Relaxed structures from a DFT study of these cases:
- dicarbonyl(cyclopentadienyl)(ethyl)ruthenium adsorbed on a full inhibitor layer of bis(dimethylamino)dimethylsilane (bound by SiMe2(NMe2)2 → SiC6H17N2* + ½ H2; 1.9 per nm²) on bare Ru(0001)
- the reaction RuCpEt(CO)2 → C9H9O2Ru* + H* (by C-H scission; RuCpEt(CO)2 = dicarbonyl(cyclopentadienyl)(ethyl)ruthenium) at a full inhibitor layer of bis(dimethylamino)dimethylsilane (bound by SiMe2(NMe2)2 → SiC6H17N2* + ½ H2; 1.9 per nm²) on bare Ru(0001)
- the reaction RuCpEt(CO)2 → Ru(C5H5)Et(CO)* + CO* (RuCpEt(CO)2 = dicarbonyl(cyclopentadienyl)(ethyl)ruthenium) at a full inhibitor layer of bis(dimethylamino)dimethylsilane (bound by SiMe2(NMe2)2 → SiC6H17N2* + ½ H2; 1.9 per nm²) on bare Ru(0001)
- the reaction [C6H17N2Si]* + RuCpEt(CO)2 → [C6H17N2Si]Ru(C5H5)Et(CO)* + CO (RuCpEt(CO)2 = dicarbonyl(cyclopentadienyl)(ethyl)ruthenium) at a full inhibitor layer of bis(dimethylamino)dimethylsilane (bound by SiMe2(NMe2)2 → SiC6H17N2* + ½ H2; 1.9 per nm²) on bare Ru(0001)
- dicarbonyl(cyclopentadienyl)(ethyl)ruthenium adsorbed on a full inhibitor layer of bis(dimethylamino)dimethylsilane (bound by SiMe2(NMe2)2 → SiC6H17N2* + ½ H2; 1.9 per nm²), less one molecule per cell, on bare Ru(0001)
- the reaction RuCpEt(CO)2 → Ru(C5H5)Et(CO)* + CO* (RuCpEt(CO)2 = dicarbonyl(cyclopentadienyl)(ethyl)ruthenium) at a full inhibitor layer of bis(dimethylamino)dimethylsilane (bound by SiMe2(NMe2)2 → SiC6H17N2* + ½ H2; 1.9 per nm²), less one molecule per cell, on bare Ru(0001)

They can include metastable forms and reference structures, such as a clean host or a free molecule. Learned potentials proposed many of the starting structures, and made any amorphous part.

A slab (C18H51N6Ru100Si3), relaxed in r2SCAN+rVV10 with the first 50 atoms held:
178
Lattice="13.485 0 0 -6.7425 11.6784 0 0 0 25" pbc="T T F"
Ru 0 1.557 6
Ru 2.697 1.557 6
Ru 5.394 1.557 6
Ru 8.091 1.557 6
Ru 10.788 1.557 6
Ru -1.349 3.893 6
Ru 1.348 3.893 6
Ru 4.045 3.893 6
Ru 6.742 3.893 6
Ru 9.439 3.893 6
Ru -2.697 6.229 6
Ru 0 6.229 6
Ru 2.697 6.229 6
Ru 5.394 6.229 6
Ru 8.091 6.229 6
Ru -4.046 8.564 6
Ru -1.349 8.564 6
Ru 1.348 8.564 6
Ru 4.045 8.564 6
Ru 6.742 8.564 6
Ru -5.394 10.9 6
Ru -2.697 10.9 6
Ru 0 10.9 6
Ru 2.697 10.9 6
Ru 5.394 10.9 6
Ru 1.348 0.779 8.126
Ru 4.045 0.779 8.126
Ru 6.742 0.779 8.126
Ru 9.439 0.779 8.126
Ru 12.136 0.779 8.126
Ru 0 3.114 8.126
Ru 2.697 3.114 8.126
Ru 5.394 3.114 8.126
Ru 8.091 3.114 8.126
Ru 10.788 3.114 8.126
Ru -1.349 5.45 8.126
Ru 1.348 5.45 8.126
Ru 4.045 5.45 8.126
Ru 6.742 5.45 8.126
Ru 9.439 5.45 8.126
Ru -2.697 7.786 8.126
Ru 0 7.786 8.126
Ru 2.697 7.786 8.126
Ru 5.394 7.786 8.126
Ru 8.091 7.786 8.126
Ru -4.046 10.121 8.126
Ru -1.349 10.121 8.126
Ru 1.348 10.121 8.126
Ru 4.045 10.121 8.126
Ru 6.742 10.121 8.126
Ru 5.396 1.554 10.249
Ru 8.085 1.557 10.243
Ru 10.801 1.558 10.247
Ru 5.399 6.22 10.244
Ru -1.342 8.566 10.231
Ru 1.346 8.564 10.246
Ru -5.397 10.907 10.23
Ru 0.005 10.9 10.249
Ru 2.701 10.891 10.245
Ru 2.686 1.549 10.253
Ru -0.009 1.56 10.283
Ru -1.335 3.879 10.258
Ru 1.346 3.886 10.251
Ru 4.061 3.894 10.252
Ru 6.736 3.901 10.268
Ru 9.446 3.891 10.254
Ru -2.694 6.22 10.25
Ru -0.007 6.231 10.255
Ru 2.705 6.225 10.25
Ru 8.09 6.231 10.262
Ru -4.053 8.575 10.256
Ru 4.045 8.568 10.251
Ru 6.75 8.576 10.25
Ru -2.704 10.901 10.264
Ru 5.395 10.906 10.255
Ru 1.383 0.74 12.297
Ru 6.764 0.74 12.28
Ru 4.02 0.792 12.295
Ru 9.4 0.762 12.267
Ru 2.701 3.083 12.266
Ru 8.103 3.117 12.269
Ru 10.753 3.144 12.336
Ru 4.008 5.445 12.322
Ru -1.341 5.474 12.282
Ru 1.334 5.486 12.274
Ru 9.436 5.462 12.284
Ru -2.696 7.78 12.308
Ru 0.041 7.769 12.291
Ru 2.664 7.809 12.292
Ru 5.389 7.816 12.283
Ru 8.089 7.813 12.283
Ru -1.339 10.122 12.323
Ru 1.362 10.114 12.301
Ru 4.037 10.084 12.281
Ru 6.766 10.116 12.288
Ru 12.106 0.75 12.39
Ru 0.035 3.114 12.402
Ru 5.414 3.075 12.364
Ru 6.758 5.488 12.379
Ru -3.991 10.105 12.422
H -2.611 8.219 14.134
C -2.74 9.374 14.056
H -1.654 9.765 14.196
C 3.683 5.285 14.445
H 5.129 7.346 14.39
C 10.51 3.355 14.461
H 9.669 0.772 14.551
N 5.571 3.004 14.609
H 7.68 2.998 14.58
H 6.837 7.875 14.558
N 11.809 0.699 14.661
N -0.032 3.161 14.724
H 2.896 4.557 14.659
H -0.915 5.095 14.746
N 6.573 5.786 14.658
H 3.627 10.824 14.698
H 4.724 1.082 14.814
H 6.933 1.407 14.786
H 3.555 2.398 14.785
H 9.576 2.927 14.837
H 10.535 4.4 14.792
H 0.842 5.086 14.846
H 1.435 1.629 14.856
H 3.35 6.231 14.885
C 6.089 7.16 14.908
H 5.829 10.452 14.944
H 0.306 0.038 15.016
C 10.469 0.186 15.03
H 8.571 6.367 14.957
C 6.859 2.465 15.067
C 4.534 2.107 15.152
Si 11.888 2.418 15.176
C -0.062 4.57 15.181
Si 5.246 4.686 15.151
H 7.849 9.647 15.194
H 8.267 4.667 15.296
H -1.227 7.4 15.295
C 6.031 11.467 15.303
C 1.111 2.518 15.401
H 1.942 3.22 15.42
C 7.85 5.663 15.39
Si -3.277 9.542 15.86
H 5.913 7.349 15.978
H 10.315 0.218 16.118
C -5.115 9.383 16.114
H 4.546 2.114 16.247
H 6.972 2.549 16.159
H -2.179 6.227 16.224
H -0.721 10.569 16.237
H -0.115 4.635 16.277
C -1.648 7.193 16.281
H 8.149 8.339 16.34
H 0.879 2.262 16.442
H 5.931 11.478 16.398
H 7.716 5.9 16.455
N -2.744 11.024 16.602
N -2.51 8.251 16.734
H -5.512 9.983 16.934
C 5.263 4.658 17.038
H -0.803 7.057 16.974
C -1.343 11.062 16.988
H 2.156 0.213 17.118
H 5.746 0.419 17.077
C 11.798 2.408 17.065
H 10.803 2.073 17.369
H -1.578 3.427 17.445
H 4.381 4.132 17.414
H 5.202 5.68 17.422
C 3.162 0.094 17.518
H 6.145 4.194 17.485
H -0.959 1.782 17.585
H 3.571 1.099 17.675
H -1.158 10.563 17.953
C -2.946 8.047 18.098
H -3.54 7.124 18.211
H -3.566 8.879 18.44
H -3.66 11.309 18.517
H -2.09 7.97 18.782

A slab (C27H61N6O2Ru101Si3), relaxed in r2SCAN+rVV10 with the first 50 atoms held:
200
Lattice="13.485 0 0 -6.7425 11.6784 0 0 0 30" pbc="T T F"
Ru 0 1.557 6
Ru 2.697 1.557 6
Ru 5.394 1.557 6
Ru 8.091 1.557 6
Ru 10.788 1.557 6
Ru -1.349 3.893 6
Ru 1.348 3.893 6
Ru 4.045 3.893 6
Ru 6.742 3.893 6
Ru 9.439 3.893 6
Ru -2.697 6.229 6
Ru 0 6.229 6
Ru 2.697 6.229 6
Ru 5.394 6.229 6
Ru 8.091 6.229 6
Ru -4.046 8.564 6
Ru -1.349 8.564 6
Ru 1.348 8.564 6
Ru 4.045 8.564 6
Ru 6.742 8.564 6
Ru -5.394 10.9 6
Ru -2.697 10.9 6
Ru 0 10.9 6
Ru 2.697 10.9 6
Ru 5.394 10.9 6
Ru 1.348 0.779 8.126
Ru 4.045 0.779 8.126
Ru 6.742 0.779 8.126
Ru 9.439 0.779 8.126
Ru 12.136 0.779 8.126
Ru 0 3.114 8.126
Ru 2.697 3.114 8.126
Ru 5.394 3.114 8.126
Ru 8.091 3.114 8.126
Ru 10.788 3.114 8.126
Ru -1.349 5.45 8.126
Ru 1.348 5.45 8.126
Ru 4.045 5.45 8.126
Ru 6.742 5.45 8.126
Ru 9.439 5.45 8.126
Ru -2.697 7.786 8.126
Ru 0 7.786 8.126
Ru 2.697 7.786 8.126
Ru 5.394 7.786 8.126
Ru 8.091 7.786 8.126
Ru -4.046 10.121 8.126
Ru -1.349 10.121 8.126
Ru 1.348 10.121 8.126
Ru 4.045 10.121 8.126
Ru 6.742 10.121 8.126
Ru 2.694 1.552 10.249
Ru 8.079 1.553 10.234
Ru 10.803 1.558 10.243
Ru -1.341 3.89 10.245
Ru 9.443 3.896 10.232
Ru 2.703 6.232 10.247
Ru 5.395 6.213 10.246
Ru 8.088 6.219 10.244
Ru 4.052 8.553 10.234
Ru 6.751 8.561 10.236
Ru -5.386 10.892 10.235
Ru 5.397 10.903 10.232
Ru -0.007 1.575 10.263
Ru 5.391 1.559 10.27
Ru 1.341 3.89 10.265
Ru 4.05 3.894 10.257
Ru 6.723 3.892 10.269
Ru -2.7 6.226 10.25
Ru 0.004 6.235 10.268
Ru -4.047 8.567 10.254
Ru -1.348 8.561 10.255
Ru 1.362 8.56 10.261
Ru -2.721 10.882 10.264
Ru -0.01 10.905 10.262
Ru 2.69 10.903 10.252
Ru 12.176 0.71 12.329
Ru 1.365 0.785 12.279
Ru 4.062 0.756 12.276
Ru 6.741 0.782 12.285
Ru 9.459 0.807 12.308
Ru 2.674 3.12 12.284
Ru 8.078 3.105 12.256
Ru 10.737 3.078 12.298
Ru 1.356 5.442 12.276
Ru -1.365 5.462 12.293
Ru 4.019 5.487 12.348
Ru 9.445 5.46 12.264
Ru -2.709 7.764 12.288
Ru -0.001 7.794 12.348
Ru 5.425 7.804 12.284
Ru 8.096 7.793 12.278
Ru 4.092 10.13 12.272
Ru 6.772 10.072 12.255
Ru -1.371 10.152 12.3
Ru 1.331 10.154 12.311
Ru 5.376 3.089 12.393
Ru -0.026 3.162 12.397
Ru 6.765 5.471 12.361
Ru 2.66 7.805 12.425
Ru -4.038 10.087 12.441
H 4.094 8.581 13.329
C 1.611 8.49 14.078
H 1.005 1.241 14.246
C 10.193 2.229 14.222
H 9.791 1.168 14.288
H 3.077 3.357 14.441
H -0.783 5.48 14.38
H 2.41 10.6 14.432
H -2.315 4.567 14.519
C 3.948 5.725 14.494
H -2.203 10.23 14.532
C -3.305 10.422 14.491
H -5.924 11.137 14.526
N 12.509 0.564 14.587
H 8.936 5.12 14.63
N 6.866 5.499 14.628
H -2.6 7.882 14.603
C 1.633 9.87 14.619
H -3.366 11.523 14.598
N 5.165 3.058 14.681
N -0.534 3.404 14.716
H 7.904 3.697 14.742
H 7.915 7.328 14.715
C 0.464 0.451 14.818
H 3.571 1.681 14.806
H 9.469 2.812 14.79
H 4.048 6.78 14.761
C 0.532 7.863 14.824
H 5.359 10.182 14.811
C -1.296 4.648 14.907
H 2.978 5.416 14.891
H 0.368 6.8 14.867
H 6.161 7.486 14.887
H 5.638 1.047 15.048
C 3.767 2.731 15.026
H 7.037 2.103 15.061
Si 11.796 2.096 15.104
C 8.017 4.722 15.083
H 1.218 4.418 15.236
Si 5.324 4.782 15.196
C 7.019 6.869 15.157
H 4.017 11.245 15.247
C 5.097 11.129 15.293
C 5.993 2.035 15.359
H -3.602 6.645 15.384
H 1.296 2.681 15.524
C 0.56 10.051 15.537
C 0.652 3.548 15.581
C -2.799 7.369 15.554
C -0.1 8.812 15.696
H -1.895 6.812 15.807
H 0.721 0.611 15.872
H 7.258 9.444 15.86
H -1.334 4.922 15.969
H 0.305 10.974 16.038
H 3.556 2.905 16.091
H 8.124 4.744 16.178
H 7.134 6.86 16.249
Si -3.784 9.874 16.242
H -0.972 8.648 16.308
H 5.398 11.094 16.345
H 5.908 2.115 16.451
Ru 1.993 8.615 16.514
H 0.364 3.714 16.627
N -3.108 8.319 16.584
C -5.6 9.75 16.696
H 2.069 5.99 16.788
C 3.816 8.414 16.78
C 11.627 2.093 16.976
O 4.939 8.333 17.043
C 5.414 4.766 17.077
H -6.032 10.646 17.139
H 2.18 0.724 17.225
H 10.839 1.405 17.292
H 11.352 3.087 17.342
H -0.357 6.514 17.291
H 5.444 5.794 17.446
H -0.938 1.8 17.491
H 6.277 4.237 17.489
H 4.516 4.312 17.505
C 1.791 6.734 17.541
H 7.809 8.968 17.456
N -3.09 10.917 17.456
H 3.744 1.321 17.777
H 9.245 6.998 17.808
C 3.037 0.482 17.856
C -3.376 7.682 17.858
H -1.444 9.711 17.948
H -1.087 11.448 17.921
C 0.397 6.478 18.08
C 1.896 9.449 18.136
H -2.51 7.094 18.186
C -1.852 10.695 18.169
H 2.524 6.657 18.347
H 0.325 5.489 18.553
H -3.583 8.431 18.625
H 0.11 7.218 18.832
H 2.688 0.452 18.899
O 1.805 9.987 19.154
H -2.012 10.754 19.255

A slab (C27H61N6O2Ru101Si3), relaxed in r2SCAN+rVV10 with the first 50 atoms held:
200
Lattice="13.485 0 0 -6.7425 11.6784 0 0 0 30" pbc="T T F"
Ru 0 1.557 6
Ru 2.697 1.557 6
Ru 5.394 1.557 6
Ru 8.091 1.557 6
Ru 10.788 1.557 6
Ru -1.349 3.893 6
Ru 1.348 3.893 6
Ru 4.045 3.893 6
Ru 6.742 3.893 6
Ru 9.439 3.893 6
Ru -2.697 6.229 6
Ru 0 6.229 6
Ru 2.697 6.229 6
Ru 5.394 6.229 6
Ru 8.091 6.229 6
Ru -4.046 8.564 6
Ru -1.349 8.564 6
Ru 1.348 8.564 6
Ru 4.045 8.564 6
Ru 6.742 8.564 6
Ru -5.394 10.9 6
Ru -2.697 10.9 6
Ru 0 10.9 6
Ru 2.697 10.9 6
Ru 5.394 10.9 6
Ru 1.348 0.779 8.126
Ru 4.045 0.779 8.126
Ru 6.742 0.779 8.126
Ru 9.439 0.779 8.126
Ru 12.136 0.779 8.126
Ru 0 3.114 8.126
Ru 2.697 3.114 8.126
Ru 5.394 3.114 8.126
Ru 8.091 3.114 8.126
Ru 10.788 3.114 8.126
Ru -1.349 5.45 8.126
Ru 1.348 5.45 8.126
Ru 4.045 5.45 8.126
Ru 6.742 5.45 8.126
Ru 9.439 5.45 8.126
Ru -2.697 7.786 8.126
Ru 0 7.786 8.126
Ru 2.697 7.786 8.126
Ru 5.394 7.786 8.126
Ru 8.091 7.786 8.126
Ru -4.046 10.121 8.126
Ru -1.349 10.121 8.126
Ru 1.348 10.121 8.126
Ru 4.045 10.121 8.126
Ru 6.742 10.121 8.126
Ru 2.692 1.549 10.248
Ru 8.083 1.55 10.235
Ru 10.804 1.557 10.25
Ru -1.341 3.891 10.245
Ru 4.051 3.892 10.249
Ru 9.445 3.9 10.238
Ru 2.707 6.225 10.241
Ru 5.396 6.217 10.24
Ru 8.092 6.218 10.244
Ru 4.052 8.555 10.235
Ru 6.75 8.565 10.24
Ru -5.398 10.902 10.224
Ru 5.388 10.906 10.237
Ru 5.396 1.55 10.252
Ru -0.007 1.573 10.27
Ru 1.339 3.886 10.258
Ru 6.727 3.892 10.259
Ru -2.701 6.235 10.267
Ru -0.001 6.236 10.271
Ru -4.049 8.575 10.272
Ru -1.343 8.562 10.256
Ru 1.36 8.559 10.262
Ru -2.711 10.893 10.266
Ru -0.001 10.9 10.276
Ru 2.695 10.898 10.259
Ru 8.09 3.122 12.249
Ru 1.384 0.778 12.289
Ru 4.042 0.776 12.28
Ru 6.743 0.766 12.283
Ru 9.462 0.804 12.311
Ru 2.675 3.102 12.267
Ru 10.742 3.078 12.301
Ru 1.355 5.441 12.269
Ru -1.367 5.457 12.301
Ru 4.011 5.461 12.334
Ru 9.436 5.463 12.277
Ru -2.713 7.777 12.323
Ru 0.02 7.787 12.344
Ru 5.382 7.803 12.271
Ru 8.082 7.76 12.29
Ru -1.367 10.15 12.316
Ru 1.354 10.136 12.326
Ru 4.094 10.104 12.262
Ru 6.73 10.076 12.268
Ru 12.188 0.72 12.352
Ru 5.376 3.069 12.355
Ru -0.025 3.17 12.399
Ru 6.756 5.448 12.356
Ru 2.699 7.803 12.358
Ru -3.991 10.112 12.458
H 8.043 9.352 13.336
C 1.783 8.444 14.097
C 10.179 2.231 14.219
H 9.793 1.165 14.293
H 1.029 1.313 14.325
H -0.874 5.55 14.327
H -2.735 8.403 14.291
C -2.939 9.522 14.277
H -1.912 9.968 14.402
C 3.801 5.45 14.473
H 2.615 10.529 14.452
N 12.537 0.614 14.641
H 3.21 2.792 14.602
N 5.322 2.928 14.599
H -2.383 4.597 14.552
N 6.728 5.514 14.61
H 5.661 7.368 14.623
H -5.871 11.234 14.622
H 4.049 1.235 14.723
H 7.38 2.449 14.682
N -0.566 3.473 14.721
H 7.436 7.474 14.664
C 1.837 9.807 14.654
H 6.296 1.077 14.768
H 9.446 2.813 14.781
H 2.897 4.917 14.774
H 8.804 5.692 14.83
H 3.692 6.472 14.847
H 5.339 10.235 14.837
C 0.494 0.536 14.908
C -1.351 4.712 14.891
H 0.499 6.767 14.858
C 0.703 7.826 14.85
C 4.071 2.284 15.047
H 8.2 4.043 14.965
C 6.573 6.914 15.034
C 6.438 2.113 15.106
Si 11.785 2.143 15.11
Si 5.266 4.635 15.154
C 7.988 5.071 15.224
H 1.101 4.584 15.311
H 7.401 9.358 15.396
C 5.137 11.178 15.357
H 4.06 11.325 15.389
H 1.334 2.846 15.457
C 0.617 3.646 15.588
H -2.843 6.932 15.607
C 0.794 9.995 15.599
C 0.095 8.766 15.747
H -1.35 5.034 15.938
H 0.728 0.705 15.967
Si -3.661 9.701 16.041
H 3.976 2.304 16.14
H 6.546 6.993 16.125
H 0.602 10.914 16.131
H -1.319 11.26 16.07
H 6.496 2.127 16.202
H 7.955 5.177 16.317
C 8.001 9.396 16.301
H -0.783 8.606 16.363
H 5.501 11.11 16.388
H 0.331 3.711 16.645
Ru 2.186 8.534 16.558
C -3.008 7.09 16.675
H 2.304 5.904 16.787
H 7.896 8.436 16.808
N -3.268 11.217 16.801
H 9.476 6.702 16.928
C 4 8.427 16.925
C 11.576 2.174 16.979
C 5.326 4.586 17.037
N -2.855 8.484 17.036
H 7.546 10.131 16.962
C -1.854 11.467 16.993
H -2.286 6.478 17.229
H 5.058 0.836 17.255
H 10.79 1.482 17.289
H 11.281 3.172 17.319
H -0.128 6.401 17.277
O 5.092 8.436 17.306
H 4.406 4.141 17.426
H 5.363 5.602 17.437
H -0.998 1.903 17.52
H 6.168 4.033 17.461
C 2.013 6.631 17.55
H 2.772 1.297 17.716
C 2.697 0.206 17.827
H -1.408 10.855 17.794
H -5.099 11.619 17.778
C 0.617 6.36 18.075
C 1.989 9.317 18.194
H 2.74 6.552 18.36
H 0.55 5.365 18.537
C -3.05 8.619 18.473
H 0.317 7.088 18.832
H -4.057 8.299 18.793
H -2.904 9.648 18.795
H -3.694 11.644 18.842
H -2.325 7.994 19.007
O 1.835 9.823 19.22

A slab (C18H51N6Ru100Si3), relaxed in r2SCAN+rVV10 with the first 50 atoms held:
178
Lattice="13.485 0 0 -6.7425 11.6784 0 0 0 25" pbc="T T F"
Ru 0 1.557 6
Ru 2.697 1.557 6
Ru 5.394 1.557 6
Ru 8.091 1.557 6
Ru 10.788 1.557 6
Ru -1.349 3.893 6
Ru 1.348 3.893 6
Ru 4.045 3.893 6
Ru 6.742 3.893 6
Ru 9.439 3.893 6
Ru -2.697 6.229 6
Ru 0 6.229 6
Ru 2.697 6.229 6
Ru 5.394 6.229 6
Ru 8.091 6.229 6
Ru -4.046 8.564 6
Ru -1.349 8.564 6
Ru 1.348 8.564 6
Ru 4.045 8.564 6
Ru 6.742 8.564 6
Ru -5.394 10.9 6
Ru -2.697 10.9 6
Ru 0 10.9 6
Ru 2.697 10.9 6
Ru 5.394 10.9 6
Ru 1.348 0.779 8.126
Ru 4.045 0.779 8.126
Ru 6.742 0.779 8.126
Ru 9.439 0.779 8.126
Ru 12.136 0.779 8.126
Ru 0 3.114 8.126
Ru 2.697 3.114 8.126
Ru 5.394 3.114 8.126
Ru 8.091 3.114 8.126
Ru 10.788 3.114 8.126
Ru -1.349 5.45 8.126
Ru 1.348 5.45 8.126
Ru 4.045 5.45 8.126
Ru 6.742 5.45 8.126
Ru 9.439 5.45 8.126
Ru -2.697 7.786 8.126
Ru 0 7.786 8.126
Ru 2.697 7.786 8.126
Ru 5.394 7.786 8.126
Ru 8.091 7.786 8.126
Ru -4.046 10.121 8.126
Ru -1.349 10.121 8.126
Ru 1.348 10.121 8.126
Ru 4.045 10.121 8.126
Ru 6.742 10.121 8.126
Ru 5.395 1.553 10.248
Ru 8.086 1.557 10.242
Ru 10.799 1.558 10.247
Ru 5.398 6.221 10.244
Ru -1.343 8.566 10.232
Ru 1.344 8.564 10.246
Ru 6.749 8.576 10.25
Ru -5.396 10.906 10.23
Ru 0.006 10.901 10.25
Ru 2.7 10.893 10.244
Ru 2.684 1.547 10.251
Ru -0.009 1.56 10.282
Ru -1.336 3.882 10.256
Ru 1.345 3.885 10.252
Ru 4.061 3.893 10.251
Ru 6.734 3.9 10.267
Ru 9.445 3.893 10.251
Ru -2.695 6.222 10.255
Ru -0.005 6.231 10.255
Ru 2.705 6.223 10.252
Ru 8.091 6.23 10.26
Ru -4.052 8.577 10.26
Ru 4.045 8.567 10.252
Ru -2.705 10.901 10.264
Ru 5.395 10.905 10.254
Ru 1.386 0.745 12.296
Ru 6.765 0.745 12.282
Ru 4.018 0.79 12.292
Ru 9.394 0.764 12.263
Ru 2.692 3.085 12.263
Ru 8.103 3.116 12.269
Ru 10.749 3.137 12.338
Ru -1.345 5.471 12.285
Ru 1.339 5.482 12.275
Ru 4.005 5.451 12.329
Ru 9.441 5.463 12.285
Ru -2.697 7.781 12.316
Ru 0.039 7.768 12.291
Ru 2.662 7.807 12.294
Ru 5.387 7.82 12.279
Ru 8.092 7.809 12.283
Ru -1.339 10.124 12.321
Ru 1.363 10.118 12.303
Ru 4.034 10.086 12.283
Ru 6.765 10.112 12.289
Ru 12.108 0.741 12.385
Ru 0.026 3.114 12.401
Ru 5.411 3.08 12.36
Ru 6.757 5.486 12.373
Ru -3.99 10.107 12.431
H -2.611 8.246 14.148
C -2.719 9.405 14.06
H -1.618 9.778 14.177
H 5.248 7.405 14.426
C 10.464 3.261 14.463
C 3.695 5.39 14.463
H 9.734 0.625 14.626
H 3.446 2.565 14.625
H 7.601 2.834 14.643
N 5.498 3.024 14.603
N 6.606 5.763 14.639
H 6.979 7.839 14.557
N 11.877 0.651 14.652
N -0.077 3.184 14.719
H 2.856 4.743 14.726
H -1.056 5.073 14.703
H 3.763 10.712 14.719
H 4.504 1.17 14.829
H 6.715 1.324 14.837
H 9.544 2.782 14.81
H 10.443 4.294 14.826
H 0.706 5.15 14.799
H 0.414 0.047 14.912
H 1.426 1.701 14.942
H 8.65 6.183 14.889
H 3.455 6.377 14.876
C 6.206 7.158 14.919
H 5.966 10.432 14.919
C 10.575 0.072 15.066
C 4.363 2.225 15.096
C 6.722 2.387 15.111
C -0.175 4.597 15.144
Si 5.241 4.72 15.146
Si 11.877 2.372 15.172
H 8.214 4.518 15.25
H -1.079 7.483 15.212
C 7.883 5.545 15.346
C 6.16 11.458 15.256
C 1.08 2.611 15.432
H 1.891 3.334 15.412
H 7.868 9.66 15.6
Si -3.143 9.585 15.895
H 6.071 7.335 15.997
H 8.466 8.074 16.063
H 10.473 0.078 16.161
H 4.272 2.291 16.187
H 6.806 2.469 16.204
H -0.232 4.682 16.238
C -1.391 7.346 16.25
C -4.913 9.141 16.247
H -1.997 6.424 16.303
H 7.791 5.798 16.411
H -0.744 10.978 16.43
H 6.113 11.481 16.354
H 0.849 2.41 16.486
N -2.832 11.124 16.63
H -0.482 7.173 16.842
N -2.1 8.494 16.756
C 5.284 4.691 17.033
H -4.833 11.654 16.978
C 11.786 2.36 17.06
C -1.489 11.397 17.109
H 5.424 0.798 17.175
H -5.18 9.321 17.292
C 2.899 0.13 17.407
H 3.085 1.21 17.429
H 10.765 2.105 17.356
H 4.395 4.193 17.427
H 5.258 5.715 17.413
H -1.507 3.362 17.453
H 6.161 4.205 17.468
H 12.459 1.67 17.573
H -1.305 10.976 18.11
C -2.348 8.376 18.18
H -2.944 7.481 18.425
H -3.873 11.471 18.459
H -2.888 9.248 18.554
H -1.405 8.304 18.738
